Relaxed surfaces of MnVP (P4/nmm)

Miller indices refer to the conventional cell with roughly a = 3.5 Å, c = 5.9 Å. A slab's termination, or an adsorbate's site, needn't be the most stable one. Unless it was free, the lattice is the bulk crystal's, which may come from another functional.

A (001) slab (4 Mn, 4 P and 4 V atoms), relaxed in r2SCAN+rVV10:
12
Lattice="3.4501 0 0 0 3.4501 0 0 0 24.8884" pbc="T T F"
V 2.588 2.588 7.34
P 0.863 0.863 7.683
Mn 2.588 0.863 9.384
Mn 0.863 2.588 9.384
P 2.588 2.588 11.001
V 0.863 0.863 11.492
V 2.588 2.588 13.396
P 0.863 0.863 13.886
Mn 2.588 0.863 15.504
Mn 0.863 2.588 15.504
P 2.588 2.588 17.205
V 0.863 0.863 17.55

A (111) slab (20 Mn, 20 P and 20 V atoms), relaxed in r2SCAN+rVV10:
60
Lattice="4.8791 0 0 0 13.1454 0 0 0 24.697" pbc="T T F"
P 2.44 1.958 7.165
P 0 8.53 7.165
Mn 1.219 0 7.725
Mn 3.66 0 7.725
V 0 2.307 7.704
Mn 1.22 6.573 7.725
Mn 3.659 6.573 7.725
V 2.44 8.88 7.704
P 0 4.645 8.218
P 2.44 11.218 8.218
V 2.44 4.087 8.32
V 0 10.659 8.32
P 0 0.985 9.614
P 2.44 7.558 9.614
V 2.44 1.535 9.674
V 0 8.107 9.674
Mn 1.211 5.646 10.062
Mn 3.668 5.646 10.062
Mn 1.229 12.218 10.062
Mn 3.65 12.218 10.062
V 0 3.281 10.362
V 2.44 9.854 10.362
P 2.44 3.712 10.674
P 0 10.285 10.674
P 2.44 0.126 11.802
P 0 6.699 11.802
V 0 0.611 11.999
V 2.44 7.184 11.999
Mn 1.213 4.762 12.349
Mn 3.666 4.762 12.349
Mn 1.226 11.334 12.349
Mn 3.653 11.334 12.349
V 2.44 2.339 12.698
V 0 8.912 12.698
P 0 2.824 12.895
P 2.44 9.397 12.895
P 2.44 5.811 14.023
P 0 12.384 14.023
V 0 6.243 14.335
V 2.44 12.815 14.335
Mn 1.211 3.878 14.635
Mn 3.668 3.878 14.635
Mn 1.229 10.451 14.635
Mn 3.65 10.451 14.635
V 0 1.416 15.023
V 2.44 7.989 15.023
P 2.44 1.966 15.083
P 0 8.539 15.083
V 2.44 5.437 16.377
V 0 12.01 16.377
P 0 4.878 16.479
P 2.44 11.451 16.479
V 2.44 0.644 16.993
Mn 1.22 2.951 16.972
Mn 3.659 2.951 16.972
V 0 7.216 16.993
Mn 1.219 9.523 16.972
Mn 3.66 9.523 16.972
P 0 0.993 17.532
P 2.44 7.566 17.532

A (110) slab (20 Mn, 20 P and 20 V atoms), relaxed in r2SCAN+rVV10:
60
Lattice="4.8791 0 0 0 12.2064 0 0 0 26.7578" pbc="T T F"
Mn 1.22 6.103 7.087
Mn 3.659 6.103 7.087
P 2.44 1.604 8.449
P 0 4.486 8.352
P 2.44 7.72 8.352
P 0 10.603 8.449
V 0 2.13 8.742
V 2.44 3.998 8.685
V 0 8.208 8.685
V 2.44 10.076 8.742
Mn 1.22 0 9.639
Mn 3.659 0 9.639
Mn 1.22 6.103 9.696
Mn 3.659 6.103 9.696
V 0 3.973 10.844
V 2.44 8.233 10.844
V 2.44 2.122 10.887
V 0 10.085 10.887
P 0 1.572 11.005
P 2.44 4.508 10.996
P 0 7.699 10.996
P 2.44 10.635 11.005
Mn 1.22 6.103 12.147
Mn 3.659 6.103 12.147
Mn 1.22 0 12.157
Mn 3.659 0 12.157
P 2.44 1.602 13.387
V 0 2.111 13.372
V 2.44 3.992 13.385
P 0 4.501 13.369
P 2.44 7.705 13.369
V 0 8.214 13.385
V 2.44 10.095 13.372
P 0 10.605 13.387
Mn 1.22 0 14.61
Mn 3.659 0 14.61
Mn 1.22 6.103 14.599
Mn 3.659 6.103 14.599
P 0 1.595 15.761
P 2.44 4.532 15.752
P 0 7.675 15.752
P 2.44 10.611 15.761
V 2.44 2.13 15.913
V 0 3.981 15.87
V 2.44 8.225 15.87
V 0 10.077 15.913
Mn 1.22 0 17.061
Mn 3.659 0 17.061
Mn 1.22 6.103 17.118
Mn 3.659 6.103 17.118
V 2.44 3.973 18.014
V 0 8.233 18.014
V 0 2.105 18.072
V 2.44 10.102 18.072
P 0 4.5 18.308
P 2.44 7.707 18.308
P 2.44 1.617 18.405
P 0 10.59 18.405
Mn 1.22 0 19.669
Mn 3.659 0 19.669

A (112) slab (24 Mn, 24 P and 24 V atoms), relaxed in r2SCAN+rVV10:
72
Lattice="4.8791 0 0 0 15.6275 0 0 0 24.8203" pbc="T T F"
P 2.44 2.713 7.43
P 2.44 10.527 7.43
V 0 2.274 7.475
Mn 1.219 4.751 7.516
Mn 3.66 4.751 7.516
V 0 10.087 7.475
Mn 1.219 12.565 7.516
Mn 3.66 12.565 7.516
P 2.44 6.78 7.604
P 2.44 14.593 7.604
V 0 7.022 8.193
V 0 14.835 8.193
V 2.44 0.853 9.084
V 2.44 8.667 9.084
Mn 1.233 3.216 9.521
Mn 3.647 3.216 9.521
Mn 1.233 11.029 9.521
Mn 3.647 11.029 9.521
P 0 1.149 9.567
P 0 8.963 9.567
P 0 5.184 9.65
P 0 12.998 9.65
V 2.44 5.689 9.867
V 2.44 13.503 9.867
V 0 7.065 11.15
V 0 14.879 11.15
P 2.44 7.531 11.391
P 2.44 15.345 11.391
Mn 1.223 1.723 11.45
Mn 3.656 1.723 11.45
P 2.44 3.749 11.469
Mn 1.223 9.537 11.45
Mn 3.656 9.537 11.45
P 2.44 11.562 11.469
V 0 4.107 11.86
V 0 11.92 11.86
V 2.44 5.625 12.96
V 2.44 13.439 12.96
Mn 1.217 0.195 13.37
Mn 3.663 0.195 13.37
P 0 2.2 13.429
P 0 5.983 13.351
Mn 1.217 8.008 13.37
Mn 3.663 8.008 13.37
P 0 10.014 13.429
P 0 13.797 13.351
V 2.44 2.666 13.67
V 2.44 10.48 13.67
V 0 4.042 14.953
V 0 11.856 14.953
P 2.44 4.547 15.17
P 2.44 12.361 15.17
P 2.44 0.769 15.253
Mn 1.207 6.516 15.299
Mn 3.672 6.516 15.299
P 2.44 8.582 15.253
Mn 1.207 14.33 15.299
Mn 3.672 14.33 15.299
V 0 1.065 15.736
V 0 8.878 15.736
V 2.44 2.71 16.627
V 2.44 10.524 16.627
P 0 2.952 17.216
P 0 10.766 17.216
Mn 1.221 4.98 17.304
Mn 3.658 4.98 17.304
V 2.44 7.458 17.345
Mn 1.221 12.794 17.304
Mn 3.658 12.794 17.304
V 2.44 15.272 17.345
P 0 7.018 17.39
P 0 14.832 17.39

A (001) slab (4 Mn, 4 P and 4 V atoms), relaxed in RPBE:
12
Lattice="3.4891 0 0 0 3.4891 0 0 0 24.8927" pbc="T T F"
V 2.617 2.617 7.412
P 0.872 0.872 7.686
Mn 2.617 0.872 9.385
Mn 0.872 2.617 9.385
P 2.617 2.617 10.989
V 0.872 0.872 11.488
V 2.617 2.617 13.405
P 0.872 0.872 13.903
Mn 2.617 0.872 15.508
Mn 0.872 2.617 15.508
P 2.617 2.617 17.207
V 0.872 0.872 17.481

A (001) slab with N added as an adsorbate (8 Mn, 1 N, 8 P and 8 V atoms, net moment 0.8 μB), relaxed in RPBE with the first 16 atoms held:
25
Lattice="3.4891 3.4891 0 -3.4891 3.4891 0 0 0 24.8927" pbc="T T F"
V -0.872 2.617 6.162
V 2.617 2.617 6.162
P 0.872 0.872 6.436
P 0.872 4.361 6.436
Mn -0.872 0.872 8.135
Mn -2.617 2.617 8.135
Mn 0.872 2.617 8.135
Mn -0.872 4.361 8.135
P -0.872 2.617 9.739
P 2.617 2.617 9.739
V 0.872 0.872 10.238
V 0.872 4.361 10.238
V -0.872 2.617 12.155
V 2.617 2.617 12.155
P 0.872 0.872 12.653
P 0.872 4.361 12.653
Mn -2.526 2.617 14.209
Mn 0.725 2.617 14.191
Mn 2.601 4.188 14.33
Mn -0.888 4.535 14.33
P -0.933 2.617 15.831
V 1.009 1.192 16.255
V 1.009 4.042 16.255
P -0.26 6.106 16.41
N 1.748 2.617 17.307

A (001) slab with N added as an adsorbate (8 Mn, 1 N, 8 P and 8 V atoms, net moment 2.2 μB), relaxed in RPBE with the first 16 atoms held:
25
Lattice="3.4891 3.4891 0 -3.4891 3.4891 0 0 0 24.8927" pbc="T T F"
V -0.872 2.617 6.162
V 2.617 2.617 6.162
P 0.872 0.872 6.436
P 0.872 4.361 6.436
Mn -0.872 0.872 8.135
Mn -2.617 2.617 8.135
Mn 0.872 2.617 8.135
Mn -0.872 4.361 8.135
P -0.872 2.617 9.739
P 2.617 2.617 9.739
V 0.872 0.872 10.238
V 0.872 4.361 10.238
V -0.872 2.617 12.155
V 2.617 2.617 12.155
P 0.872 0.872 12.653
P 0.872 4.361 12.653
Mn -0.873 0.872 14.256
Mn -2.617 2.616 14.256
Mn 0.872 2.617 14.256
Mn -0.872 4.361 14.256
P -0.872 2.617 15.91
P 2.617 2.617 15.91
V 0.872 4.361 16.248
V 0.872 0.872 16.591
N 0.872 0.872 18.175

A (001) slab (8 Mn, 8 P and 8 V atoms), relaxed in RPBE with the first 16 atoms held:
24
Lattice="3.4891 3.4891 0 -3.4891 3.4891 0 0 0 24.8927" pbc="T T F"
V -0.872 2.617 6.162
V 2.617 2.617 6.162
P 0.872 0.872 6.436
P 0.872 4.361 6.436
Mn -0.872 0.872 8.135
Mn -2.617 2.617 8.135
Mn 0.872 2.617 8.135
Mn -0.872 4.361 8.135
P -0.872 2.617 9.739
P 2.617 2.617 9.739
V 0.872 0.872 10.238
V 0.872 4.361 10.238
V -0.872 2.617 12.155
V 2.617 2.617 12.155
P 0.872 0.872 12.653
P 0.872 4.361 12.653
Mn -0.873 0.872 14.26
Mn -2.617 2.617 14.261
Mn 0.872 2.617 14.259
Mn -0.873 4.361 14.26
P -0.891 2.617 15.958
P -0.854 6.106 15.958
V 0.872 0.909 16.231
V 0.872 4.324 16.231
